Relaxed crystal structures

Sr3Ir (Cmcm), relaxed in optB86b-vdW:
{"group": "Cmcm", "cell": {"a": 4.28, "b": 13.375, "c": 9.74}, "sites": [["Sr", "4c", 0, 0.0845, 0.25], ["Sr", "8f", 0, 0.347, 0.0692], ["Ir", "4c", 0, 0.7424, 0.25]]}

Ba3Ir (Cmcm), relaxed in optB86b-vdW:
{"group": "Cmcm", "cell": {"a": 4.338, "b": 14.469, "c": 10.201}, "sites": [["Ba", "4c", 0, 0.0898, 0.25], ["Ba", "8f", 0, 0.3461, 0.0736], ["Ir", "4c", 0, 0.7382, 0.25]]}

Sc3Ir (Cmcm), relaxed in optB86b-vdW:
{"group": "Cmcm", "cell": {"a": 3.629, "b": 10.954, "c": 8.368}, "sites": [["Sc", "4c", 0, 0.0624, 0.25], ["Sc", "8f", 0, 0.3609, 0.063], ["Ir", "4c", 0, 0.7438, 0.25]]}

CsBa2Ir (Cmcm), relaxed in optB86b-vdW:
{"group": "Cmcm", "cell": {"a": 4.566, "b": 21.3, "c": 7.868}, "sites": [["Cs", "4c", 0, 0.0328, 0.25], ["Ba", "8f", 0, 0.321, 0.0011], ["Ir", "4c", 0.5, 0.7048, 0.25]]}

NaBa2Ir (Cmcm), relaxed in optB86b-vdW:
{"group": "Cmcm", "cell": {"a": 4.246, "b": 14.372, "c": 9.113}, "sites": [["Na", "4c", 0, 0.0886, 0.25], ["Ba", "8f", 0, 0.3513, 0.0597], ["Ir", "4c", 0, 0.7463, 0.25]]}

Li2BaIr (Cmcm), relaxed in optB86b-vdW:
{"group": "Cmcm", "cell": {"a": 4.26, "b": 10.621, "c": 7.955}, "sites": [["Ba", "4c", 0, 0.0548, 0.25], ["Li", "8f", 0, 0.3163, 0.0674], ["Ir", "4c", 0, 0.7649, 0.25]]}

Li3Ir (Fm-3m), relaxed in optB86b-vdW:
{"group": "Fm-3m", "cell": {"a": 5.936}, "sites": [["Ir", "4a", 0, 0, 0], ["Li", "4b", 0.5, 0.5, 0.5], ["Li", "8c", 0.25, 0.25, 0.25]]}

Ba2IrB (Cmcm), relaxed in optB86b-vdW:
{"group": "Cmcm", "cell": {"a": 3.997, "b": 16.712, "c": 8.655}, "sites": [["B", "4c", 0, 0.2349, 0.25], ["Ba", "8f", 0, 0.3617, 0.0061], ["Ir", "4c", 0, 0.759, 0.25]]}

Ba3Ir (Cmcm), relaxed in rev-vdW-DF2:
{"group": "Cmcm", "cell": {"a": 4.347, "b": 14.537, "c": 10.251}, "sites": [["Ba", "4c", 0, 0.0907, 0.25], ["Ba", "8f", 0, 0.3459, 0.074], ["Ir", "4c", 0, 0.7385, 0.25]]}

Cs2BaIr (Cmcm), relaxed in optB86b-vdW:
{"group": "Cmcm", "cell": {"a": 4.346, "b": 15.951, "c": 11.122}, "sites": [["Ba", "4c", 0, 0.1097, 0.25], ["Cs", "8f", 0, 0.3438, 0.0768], ["Ir", "4c", 0, 0.7239, 0.25]]}
